Relaxed structures from a DFT study of these cases:
- an O vacancy near the interface of amorphous Al2O3 on amorphous InGaZnO4
- an O vacancy with added 2 F near the interface of amorphous Al2O3 on amorphous InGaZnO4

They can include metastable forms and reference structures, such as a clean host or a free molecule. Learned potentials proposed many of the starting structures, and made any amorphous part.

A periodic cell (Al52F2Ga20In20O157Zn20, charge +3, net moment 1 μB), relaxed in r2SCAN:
271
Lattice="11 0 0 0 11 0 0 0 25.6374" pbc="T T T"
Ga 8.326 3.702 0.088
O 7.613 9.423 0.167
O 0.286 9.862 0.248
In 2.634 3.962 0.533
Zn 3.513 0.52 0.715
O 5.786 7.149 0.704
Zn 6.838 0.03 0.842
In 9.436 9.033 1.035
Ga 5.73 5.261 1.116
In 3.638 7.51 1.093
O 1.435 7.692 1.142
O 5.796 3.173 1.184
O 9.034 5.184 1.174
In 0.042 6.108 1.208
O 3.881 5.386 1.35
Zn 0.123 2.848 1.592
O 9.166 2.99 1.612
O 3.349 9.779 1.61
O 0.258 0.935 1.692
O 2.989 2.171 1.66
Zn 1.474 9.601 1.853
O 0.985 4.434 2.187
O 5.733 0.239 2.42
O 8.735 10.56 2.419
O 9.642 7.473 2.505
Ga 5.824 2.086 2.597
O 6.418 5.499 2.893
Zn 8.442 5.807 3.046
Ga 10.313 0.237 3.094
O 4.31 7.673 3.108
Ga 2.842 1.996 3.475
O 0.363 9.684 3.474
In 4.242 9.844 3.541
Zn 8.901 2.867 3.566
O 7.265 1.991 3.711
O 1.034 6.665 3.661
O 4.607 2.636 3.904
Zn 4.986 4.664 3.993
Ga 1.339 4.835 3.997
Ga 10.722 7.926 3.959
In 7.353 10.875 4.145
O 2.858 0.321 4.17
Zn 2.857 7.073 4.241
O 9.397 4.536 4.293
In 6.021 7.291 4.324
O 1.62 2.979 4.385
O 10.111 1.436 4.473
O 6.002 9.353 4.523
O 3.203 5.154 4.581
O 7.932 6.843 4.979
Zn 1.549 10.138 5.039
O 2.903 8.778 5.12
O 6.179 4.173 5.528
O 8.774 10.047 5.459
Ga 5.626 2.404 5.57
Zn 0.119 2.942 5.675
O 10.638 8.085 5.752
O 6.54 0.887 5.903
O 0.845 4.909 5.918
In 8.292 4.944 5.993
O 5.037 6.782 6.145
In 2.761 4.05 6.429
In 9.748 0.543 6.482
O 4.07 2.3 6.612
In 8.657 8.212 6.562
O 0.807 10.738 6.733
Zn 0.261 6.524 6.767
In 3.814 8.232 6.93
O 9.673 2.647 7.01
Zn 2.674 0.898 7.099
O 1.456 2.517 7.193
O 4.099 10.323 7.305
Zn 5.637 5.354 7.369
O 9.373 6.291 7.409
O 1.692 7.687 7.643
In 6.312 10.768 7.602
O 7.014 8.766 7.737
O 7.396 4.415 7.801
Ga 0.791 9.317 7.938
O 8.38 0.411 8.102
O 3.998 4.484 8.055
In 8.033 2.544 8.509
O 6.021 1.853 8.626
Ga 4.351 2.676 8.592
O 10.073 9.084 8.622
In 0.157 3.037 8.766
Zn 8.463 5.527 9.045
O 3.303 1.113 9.095
O 4.134 8.242 9.066
Ga 3.835 10.172 9.214
O 5.983 6.078 9.283
O 1.92 9.762 9.398
O 10.934 1.096 9.495
Zn 2.211 7.588 9.601
In 6.307 8.129 9.609
O 9.377 3.826 9.686
O 5.687 10.288 9.726
In 9.336 10.925 9.94
O 1.513 3.994 9.982
Zn 1.65 0.574 10.117
Ga 9.919 7.974 10.143
O 8.289 7.098 10.243
Ga 4.76 5.241 10.337
O 4.423 3.417 10.41
O 0.423 6.989 10.357
Zn 6.117 1.14 10.466
O 8.048 1.494 10.534
O 3.28 6.411 10.703
Ga 2.743 3.197 11.206
O 9.732 9.423 11.324
In 0.682 5.308 11.513
O 2.085 1.569 11.673
In 9.07 2.832 11.737
O 3.421 9.302 11.792
Zn 7.525 6.353 12.002
Ga 4.283 7.494 11.963
O 5.966 8.405 11.982
O 5.329 1.031 12.133
O 5.412 5.839 12.06
O 10.886 3.564 12.327
O 2.615 4.758 12.259
O 8.166 4.619 12.435
Zn 5.057 10.215 12.399
O 10.021 1.085 12.814
Ga 0.863 1.316 13.011
Ga 9.807 9.036 13.14
F 4.108 3.015 13.239
O 8.36 7.783 13.263
Ga 2.291 9.106 13.265
O 0.55 8.299 13.398
Zn 4.105 5.096 13.454
O 3.328 7.324 13.499
Ga 5.709 2.067 13.557
O 0.284 5.64 13.623
O 7.575 2.307 13.683
Ga 6.753 8.445 13.827
O 1.538 10.777 13.792
Al 0.036 3.973 14.125
Al 7.838 4.114 14.083
O 6.259 10.176 14.101
F 5.989 4.125 14.169
O 1.029 2.519 14.351
Al 0.59 6.999 14.621
O 9.491 10.001 14.66
In 9.192 1.151 14.77
O 9.412 3.624 14.885
O 7.572 5.614 15.087
O 3.099 9.251 15.056
O 5.761 7.598 15.247
O 5.304 1.53 15.317
Al 3.639 7.529 15.317
O 4.134 5.7 15.371
Al 1.93 10.495 15.521
O 1.967 6.76 15.652
O 10.257 7.317 15.709
Al 6.157 10.994 15.656
Al 5.867 5.718 15.799
O 3.05 3.45 15.915
O 0.628 4.292 16.013
Al 1.422 2.52 16.107
Al 2.385 5.072 16.118
Al 8.701 6.56 16.095
O 7.785 0.433 16.223
Al 9.852 9.052 16.152
O 2.281 0.99 16.304
O 0.522 9.73 16.329
Al 4.597 2.797 16.409
O 8.189 8.295 16.364
O 10.588 1.908 16.589
Al 9.862 3.611 16.718
O 5.787 4.115 16.745
O 5.552 9.788 16.805
Al 6.531 8.246 16.934
O 9.009 5.203 17.228
O 8.137 2.881 17.329
O 3.934 7.696 17.277
O 6.676 6.395 17.386
Al 7.311 4.404 17.611
Al 7.907 1.216 17.804
O 2.77 10.174 17.787
O 4.34 1.929 17.899
O 2.327 5.284 17.889
Al 4.229 9.331 17.868
Al 1.031 9.602 18.018
Al 2.679 1.053 18.133
O 1.593 2.586 18.085
Al 2.723 6.919 18.331
O 1.279 7.899 18.446
O 10.128 9.129 18.419
O 10.434 3.636 18.536
Al 10.919 1.798 18.589
O 6.517 0.559 18.689
O 6.766 8.51 18.725
O 0.863 0.187 18.829
O 9.33 0.868 18.786
Al 1.198 4.256 18.819
Al 7.217 6.797 19.158
O 7.466 4.781 19.344
Al 10.664 7.502 19.253
Al 5.136 1.549 19.447
Al 9.412 4.994 19.371
O 8.978 6.821 19.359
O 0.17 5.749 19.637
Al 9.502 10.325 19.609
O 4.602 9.382 19.661
Al 6.425 9.984 19.803
O 3.395 0.948 19.889
O 3.515 6.753 19.893
O 0.491 1.915 20.43
O 5.956 2.853 20.448
O 2.057 4.127 20.393
O 5.983 6.423 20.393
O 8.042 10.162 20.527
Al 1.023 0.202 20.693
Al 4.863 7.79 20.745
Al 6.125 4.665 20.808
O 5.614 0.385 20.925
O 0.141 8.06 20.899
O 2.187 9.83 20.893
O 9.624 4.374 21.02
Al 2.967 5.518 21.036
O 10.516 10.295 21.034
Al 3.839 10.561 20.955
Al 1.416 2.893 21.511
O 6.206 8.806 21.485
Al 0.048 5.492 21.632
O 4.372 4.626 21.703
Al 6.517 1.723 21.779
Al 1.751 8.276 21.811
O 1.657 6.399 21.865
O 3.632 8.124 22.043
Al 7.639 9.547 22.136
O 8.196 2.149 22.321
O 7.142 4.748 22.325
Al 8.72 3.901 22.414
O 0.996 0.494 22.523
O 2.782 2.37 22.532
O 0.6 3.979 22.609
O 9.955 6.167 22.79
O 3.91 10.876 22.797
Al 10.65 10.204 22.862
Al 4.161 3.373 22.957
O 9.116 9.065 22.965
O 5.608 2.351 23.163
O 7.068 10.99 23.157
Al 2.485 0.786 23.335
O 0.848 8.896 23.308
Al 6.636 5.71 23.729
O 5.09 6.401 23.689
Al 9.371 7.45 23.708
Al 4.183 7.845 23.671
Al 8.383 1.153 23.819
Al 5.361 10.752 23.811
O 9.331 3.835 24.125
O 9.941 0.384 24.16
O 7.67 7.1 24.176
Al 0.125 3.926 24.286
O 5.384 9.054 24.286
O 4.081 3.451 24.718
O 2.854 7.976 24.775
O 2.123 0.494 24.988
Al 1.078 8.354 25.031
Al 5.704 2.579 25.073
O 6.719 4.58 25.129
O 7.549 1.933 25.188
O 1.043 5.087 25.229
O 10.309 7.586 25.227
Al 6.611 8.13 25.184
O 5.223 0.747 25.286
O 0.456 2.504 25.263
Al 0.385 0.692 25.472

A periodic cell (Al52F2Ga20In20O157Zn20, charge +4), relaxed in r2SCAN:
271
Lattice="11 0 0 0 11 0 0 0 25.6374" pbc="T T T"
O 7.571 9.461 0.247
O 0.274 9.896 0.246
Ga 8.287 3.733 0.26
In 2.58 3.937 0.505
Zn 6.926 0.219 0.712
Zn 3.542 0.525 0.689
O 5.693 7.158 0.659
Ga 5.681 5.265 1.095
O 8.972 5.284 1.113
In 3.565 7.496 1.088
In 9.413 9.079 1.062
O 5.835 3.216 1.188
In 10.963 6.128 1.173
O 1.39 7.707 1.152
O 3.832 5.372 1.353
O 9.118 2.757 1.632
Zn 0.039 2.866 1.644
O 3.343 9.796 1.613
O 0.384 0.947 1.742
O 3.067 2.184 1.661
Zn 1.464 9.636 1.846
O 0.925 4.464 2.199
O 5.816 0.28 2.387
O 9.637 7.517 2.534
O 8.778 10.617 2.453
Ga 5.794 2.116 2.593
O 6.388 5.537 2.885
Zn 8.44 5.811 2.967
Ga 10.358 0.283 3.102
O 4.309 7.678 3.099
Ga 2.836 2.012 3.459
Zn 8.863 2.857 3.538
O 0.383 9.71 3.499
In 4.277 9.879 3.497
O 1.041 6.701 3.728
O 7.163 2.1 3.833
O 4.588 2.689 3.91
Zn 4.963 4.693 3.972
Ga 1.314 4.855 3.994
Ga 10.718 7.965 3.975
In 7.36 10.911 4.12
O 2.914 0.356 4.201
O 9.373 4.545 4.243
Zn 2.864 7.098 4.231
In 6.04 7.312 4.304
O 1.625 2.998 4.384
O 10.106 1.465 4.494
O 6.015 9.372 4.497
O 3.189 5.185 4.583
O 7.938 6.869 4.991
Zn 1.588 10.173 5.024
O 2.93 8.8 5.092
Ga 5.676 2.412 5.521
O 8.76 10.057 5.463
O 6.156 4.229 5.563
Zn 0.134 2.929 5.68
O 10.635 8.107 5.781
O 6.55 0.881 5.923
O 0.835 4.905 5.927
In 8.322 4.978 5.955
O 5.05 6.793 6.132
In 2.777 4.066 6.42
In 9.758 0.54 6.479
O 4.113 2.338 6.616
In 8.649 8.231 6.569
O 0.825 10.751 6.719
Zn 0.273 6.533 6.756
In 3.834 8.251 6.901
O 9.701 2.645 7.028
Zn 2.708 0.921 7.061
O 1.482 2.533 7.2
Zn 5.654 5.354 7.336
O 4.103 10.344 7.277
O 9.38 6.286 7.406
O 1.717 7.693 7.613
In 6.326 10.759 7.6
O 7.419 4.422 7.768
O 7.011 8.757 7.757
Ga 0.794 9.313 7.901
O 8.39 0.4 8.104
O 4.009 4.51 8.076
In 8.054 2.527 8.499
O 6.036 1.869 8.646
Ga 4.35 2.678 8.6
O 10.081 9.074 8.602
In 0.181 3.049 8.79
Zn 8.466 5.516 9.03
O 4.149 8.274 9.028
O 3.297 1.109 9.076
O 5.961 6.064 9.246
Ga 3.834 10.198 9.182
O 1.925 9.752 9.373
O 10.939 1.095 9.48
Zn 2.241 7.617 9.575
In 6.301 8.121 9.628
O 9.361 3.819 9.667
O 5.679 10.301 9.713
In 9.355 10.906 9.934
O 1.551 3.953 10.038
Zn 1.645 0.557 10.101
Ga 9.933 7.949 10.118
O 8.294 7.071 10.224
Ga 4.658 5.239 10.254
O 0.451 6.98 10.313
O 4.396 3.401 10.412
Zn 6.138 1.138 10.456
O 8.069 1.477 10.534
O 3.238 6.431 10.685
Ga 2.768 3.132 11.308
O 9.742 9.392 11.304
In 0.83 5.367 11.546
O 2.094 1.484 11.683
In 9.078 2.807 11.749
O 3.415 9.289 11.819
O 5.951 8.349 11.948
O 5.368 5.783 12.011
Zn 7.499 6.331 11.99
Ga 4.25 7.449 11.951
O 5.434 0.97 12.14
O 10.858 3.632 12.297
O 8.146 4.6 12.418
Zn 5.047 10.175 12.412
O 2.543 4.563 12.462
O 10.07 1.091 12.818
Ga 0.911 1.246 13.057
Ga 9.81 8.982 13.116
F 4.165 2.885 13.195
O 8.344 7.756 13.227
Ga 2.295 9.09 13.305
Zn 4.118 5.003 13.438
O 0.556 8.28 13.409
O 3.314 7.303 13.5
Ga 5.781 2.02 13.581
O 0.279 5.663 13.62
O 7.643 2.282 13.685
Ga 6.756 8.412 13.838
O 1.559 10.744 13.876
Al 0.057 3.995 14.114
F 6.009 4.059 14.134
Al 7.856 4.109 14.088
O 6.247 10.14 14.094
O 1.063 2.543 14.31
O 9.498 9.966 14.617
Al 0.594 6.989 14.652
In 9.23 1.111 14.792
O 9.438 3.669 14.869
O 7.558 5.611 15.069
O 3.126 9.216 15.072
O 5.755 7.584 15.246
O 5.345 1.501 15.335
O 4.159 5.671 15.331
Al 3.665 7.501 15.325
Al 1.975 10.445 15.625
O 1.986 6.74 15.662
O 10.239 7.283 15.717
Al 6.169 10.951 15.663
Al 5.876 5.712 15.821
O 3.079 3.417 15.868
O 0.664 4.274 16.033
Al 1.429 2.513 16.086
Al 2.443 5.05 16.101
Al 8.674 6.535 16.128
Al 9.847 9.026 16.108
O 7.807 0.354 16.215
O 2.289 1 16.297
Al 4.607 2.762 16.423
O 8.186 8.293 16.361
O 0.505 9.694 16.361
O 10.573 1.868 16.484
Al 9.832 3.552 16.704
O 5.782 4.103 16.742
O 5.537 9.763 16.803
Al 6.528 8.239 16.952
O 8.971 5.142 17.225
O 8.105 2.814 17.273
O 3.957 7.661 17.285
O 6.697 6.395 17.377
Al 7.296 4.329 17.632
O 2.755 10.164 17.699
Al 7.904 1.155 17.794
O 4.326 1.929 17.927
O 2.494 5.228 17.863
Al 4.208 9.308 17.864
Al 2.663 1.05 18.143
O 1.565 2.578 18.063
Al 1.014 9.594 18.065
Al 2.748 6.882 18.352
O 10.357 3.515 18.518
O 10.186 9.097 18.515
Al 10.908 1.773 18.638
O 1.378 7.949 18.562
O 6.499 0.533 18.666
Al 1.184 4.278 18.687
O 6.752 8.5 18.733
O 0.892 0.199 18.837
O 9.339 0.805 18.753
O 0.146 5.736 18.982
Al 9.456 5.031 19.232
Al 7.211 6.787 19.166
Al 10.704 7.452 19.248
O 7.478 4.752 19.345
O 8.965 6.837 19.336
Al 5.131 1.524 19.479
Al 9.487 10.291 19.65
O 4.565 9.346 19.651
Al 6.396 9.977 19.807
O 3.354 0.904 19.891
O 3.481 6.732 19.952
O 1.913 4.218 20.367
O 5.963 6.397 20.376
O 0.458 1.908 20.454
O 5.983 2.816 20.468
O 8.01 10.166 20.526
Al 0.993 0.188 20.719
Al 6.163 4.628 20.806
Al 4.857 7.773 20.758
O 5.582 0.36 20.897
O 2.106 9.759 20.866
O 9.751 4.697 20.964
O 0.125 7.472 20.997
Al 3.787 10.505 20.952
Al 2.972 5.466 21.061
O 10.477 10.316 21.071
Al 1.318 2.973 21.501
O 6.202 8.789 21.489
O 4.389 4.589 21.683
Al 6.594 1.665 21.826
Al 0.042 5.741 21.838
Al 1.698 8.2 21.798
O 3.618 8.189 22.037
O 1.801 6.292 22.114
Al 7.605 9.617 22.158
O 8.26 2.326 22.251
O 7.187 4.845 22.32
Al 8.851 4.149 22.408
O 1.005 0.459 22.536
O 2.705 2.436 22.522
O 0.455 3.982 22.64
O 3.884 10.914 22.773
Al 4.149 3.357 22.943
Al 10.612 10.229 22.875
O 7.021 0.111 23.043
O 9.072 9.064 23
O 9.787 5.941 23.099
O 5.615 2.38 23.151
Al 2.478 0.83 23.322
O 0.772 8.846 23.281
Al 6.593 5.746 23.731
O 5.028 6.428 23.668
Al 4.155 7.913 23.669
Al 9.279 7.456 23.782
Al 5.365 10.827 23.762
Al 8.666 1.652 23.863
O 9.996 0.505 24.184
O 9.313 3.524 24.198
O 7.586 7.151 24.218
Al 0.102 3.912 24.337
O 5.371 9.118 24.271
O 4.066 3.469 24.708
O 2.824 8.033 24.78
O 2.146 0.506 24.979
Al 5.706 2.623 25.044
Al 1.044 8.383 25.027
O 6.698 4.595 25.113
O 7.516 1.946 25.216
O 0.997 5.13 25.223
O 10.27 7.643 25.247
Al 6.563 8.209 25.22
O 5.205 0.796 25.259
O 0.583 2.554 25.348
Al 0.436 0.724 25.499

A periodic cell (Al52F2Ga20In20O157Zn20), relaxed in r2SCAN:
271
Lattice="11 0 0 0 11 0 0 0 25.6374" pbc="T T T"
O 7.589 9.486 0.219
O 0.295 9.92 0.239
Ga 8.317 3.763 0.322
In 2.584 3.948 0.5
Zn 6.97 0.258 0.694
Zn 3.573 0.542 0.69
O 5.723 7.188 0.665
In 9.427 9.095 1.046
Ga 5.702 5.298 1.083
O 8.982 5.336 1.11
In 3.592 7.516 1.076
O 1.406 7.725 1.138
O 5.852 3.227 1.18
In 10.966 6.146 1.183
O 3.847 5.39 1.314
O 3.093 2.202 1.649
O 9.105 2.665 1.604
Zn 0.006 2.891 1.643
O 3.357 9.812 1.595
O 0.421 0.968 1.743
Zn 1.48 9.652 1.843
O 0.949 4.466 2.178
O 5.825 0.284 2.351
O 8.798 10.614 2.443
O 9.647 7.553 2.526
Ga 5.805 2.119 2.581
O 6.394 5.545 2.869
Zn 8.452 5.824 2.967
Ga 10.37 0.306 3.086
O 4.304 7.693 3.084
Ga 2.841 2.022 3.444
Zn 8.866 2.882 3.504
O 0.4 9.73 3.488
In 4.274 9.875 3.494
O 1.039 6.7 3.684
O 7.181 2.087 3.805
O 4.595 2.676 3.896
Zn 4.984 4.69 3.979
Ga 1.331 4.86 3.979
Ga 10.739 7.981 3.959
In 7.374 10.924 4.109
O 2.904 0.355 4.161
Zn 2.864 7.101 4.234
O 9.375 4.549 4.259
In 6.031 7.313 4.287
O 1.619 2.997 4.361
O 10.11 1.468 4.487
O 6.03 9.38 4.461
O 3.198 5.179 4.567
O 7.937 6.877 4.962
Zn 1.591 10.186 5.037
O 2.931 8.814 5.094
Ga 5.683 2.428 5.524
O 6.171 4.225 5.527
O 8.763 10.071 5.457
Zn 0.122 2.956 5.668
O 10.647 8.121 5.755
O 6.563 0.894 5.912
O 0.849 4.917 5.904
In 8.281 4.979 5.956
O 5.051 6.804 6.112
In 2.784 4.064 6.409
In 9.761 0.551 6.479
In 8.662 8.231 6.547
O 4.122 2.349 6.602
Zn 0.273 6.541 6.744
O 0.812 10.751 6.721
In 3.847 8.274 6.894
O 9.706 2.643 7.025
Zn 2.729 0.938 7.07
O 1.484 2.533 7.179
O 4.119 10.386 7.241
Zn 5.641 5.378 7.371
O 9.387 6.307 7.38
O 1.709 7.698 7.609
In 6.343 10.785 7.603
O 7.026 8.774 7.723
O 7.419 4.438 7.781
Ga 0.801 9.32 7.918
O 8.403 0.419 8.113
O 3.991 4.515 8.062
In 8.06 2.563 8.499
O 6.043 1.898 8.638
Ga 4.359 2.708 8.615
O 10.091 9.086 8.624
In 0.212 3.049 8.793
Zn 8.506 5.535 9.023
O 4.182 8.311 8.979
O 3.322 1.126 9.08
Ga 3.864 10.203 9.149
O 5.943 6.077 9.282
O 1.949 9.769 9.358
O 10.966 1.097 9.492
Zn 2.239 7.598 9.566
In 6.286 8.126 9.588
O 9.402 3.833 9.656
O 5.714 10.321 9.699
O 1.58 3.961 10.02
In 9.367 10.932 9.951
Zn 1.679 0.557 10.118
Ga 9.93 7.953 10.14
O 8.28 7.098 10.215
Ga 4.651 5.274 10.31
O 0.426 6.966 10.347
O 4.398 3.427 10.427
Zn 6.15 1.156 10.459
O 8.086 1.511 10.535
O 3.232 6.452 10.704
Ga 2.755 3.153 11.32
O 9.762 9.412 11.316
In 0.885 5.356 11.575
O 2.116 1.482 11.704
In 9.115 2.862 11.721
O 3.383 9.304 11.823
Ga 4.228 7.47 11.948
O 5.373 5.827 12.045
Zn 7.465 6.322 11.96
O 5.928 8.389 11.96
O 5.425 0.969 12.14
O 10.9 3.603 12.3
O 8.135 4.604 12.416
Zn 5.026 10.185 12.39
O 2.509 4.489 12.539
O 10.037 1.083 12.808
Ga 0.882 1.262 13.039
Ga 9.806 8.995 13.129
O 8.339 7.782 13.206
F 4.28 2.949 13.269
Ga 2.286 9.083 13.317
Zn 4.076 5.048 13.433
O 0.544 8.276 13.443
O 3.308 7.315 13.515
Ga 5.793 1.967 13.592
O 7.6 2.329 13.741
O 0.24 5.657 13.653
Ga 6.737 8.42 13.8
O 1.538 10.745 13.868
Al 0.078 3.967 14.09
Al 7.885 4.143 14.09
O 6.258 10.153 14.105
F 6.029 4.251 14.239
O 1.011 2.485 14.359
O 9.508 9.984 14.633
Al 0.578 6.975 14.679
In 9.249 1.149 14.793
O 9.457 3.627 14.877
O 7.655 5.644 15.084
O 3.107 9.218 15.097
O 5.775 7.564 15.224
Al 3.651 7.494 15.334
O 5.349 1.485 15.362
O 4.151 5.684 15.369
Al 1.954 10.459 15.606
Al 5.91 5.649 15.725
O 1.976 6.733 15.682
Al 6.191 10.944 15.678
O 10.246 7.305 15.765
O 3.087 3.405 15.885
Al 1.439 2.507 16.104
O 0.678 4.263 16.063
Al 2.466 5.045 16.114
Al 9.849 9.047 16.124
O 7.827 0.365 16.222
Al 8.684 6.56 16.202
O 2.297 0.989 16.317
Al 4.613 2.757 16.437
O 8.191 8.323 16.395
O 0.506 9.717 16.384
O 10.583 1.859 16.549
Al 9.861 3.554 16.717
O 5.794 4.091 16.756
O 5.541 9.751 16.797
Al 6.515 8.21 16.933
O 8.994 5.129 17.242
O 8.112 2.817 17.29
O 6.736 6.375 17.349
O 3.967 7.664 17.295
Al 7.309 4.339 17.635
O 2.771 10.173 17.748
Al 7.914 1.159 17.804
O 4.336 1.927 17.948
O 2.527 5.224 17.877
Al 4.219 9.307 17.87
O 1.586 2.583 18.08
Al 1.031 9.601 18.085
Al 2.67 1.049 18.164
Al 2.756 6.881 18.363
O 10.37 3.515 18.537
O 10.208 9.108 18.542
Al 10.914 1.779 18.629
O 1.396 7.957 18.563
O 6.505 0.519 18.662
Al 1.184 4.298 18.684
O 6.724 8.48 18.722
O 0.894 0.21 18.849
O 9.338 0.811 18.777
O 0.156 5.752 18.933
Al 9.489 5.051 19.221
Al 7.221 6.78 19.159
O 7.483 4.753 19.349
O 8.966 6.847 19.309
Al 10.722 7.45 19.274
Al 5.144 1.509 19.495
O 4.57 9.345 19.659
Al 9.502 10.299 19.665
Al 6.399 9.96 19.807
O 3.366 0.899 19.914
O 3.481 6.742 19.967
O 1.912 4.238 20.373
O 5.967 6.389 20.365
O 0.468 1.922 20.459
O 6.016 2.802 20.469
O 8.015 10.146 20.516
Al 0.989 0.21 20.733
Al 6.176 4.625 20.802
Al 4.866 7.766 20.762
O 5.598 0.35 20.898
O 2.082 9.767 20.865
O 9.779 4.725 20.954
O 0.119 7.497 21.009
Al 3.773 10.475 20.965
Al 2.972 5.478 21.084
O 10.461 10.375 21.098
Al 1.315 2.997 21.498
O 6.221 8.773 21.484
O 4.402 4.575 21.652
Al 6.622 1.659 21.836
Al 0.068 5.797 21.815
Al 1.677 8.184 21.785
O 3.63 8.249 22.021
O 1.836 6.29 22.165
Al 7.611 9.614 22.152
O 8.287 2.344 22.264
O 7.208 4.857 22.316
Al 8.893 4.199 22.404
O 2.711 2.46 22.52
O 1.017 0.478 22.551
O 0.446 3.981 22.646
O 3.888 10.936 22.774
Al 4.164 3.37 22.93
Al 10.625 10.248 22.887
O 7.01 0.103 23.022
O 9.08 9.082 23.008
O 5.63 2.398 23.14
O 9.805 5.947 23.101
Al 2.49 0.857 23.323
O 0.784 8.865 23.286
O 5.043 6.441 23.614
Al 4.164 7.913 23.645
Al 6.597 5.761 23.722
Al 9.296 7.466 23.777
Al 5.371 10.832 23.757
Al 8.723 1.73 23.887
O 10.016 0.538 24.201
O 9.33 3.55 24.219
O 7.597 7.167 24.204
Al 0.116 3.948 24.342
O 5.375 9.126 24.264
O 4.079 3.481 24.696
O 2.844 8.049 24.771
O 2.168 0.537 24.982
Al 5.73 2.646 25.034
Al 1.061 8.397 25.021
O 6.712 4.61 25.108
O 5.216 0.814 25.241
O 7.519 1.957 25.192
O 1.009 5.163 25.223
O 10.286 7.667 25.238
Al 6.575 8.223 25.212
O 0.609 2.585 25.347
Al 0.462 0.752 25.51
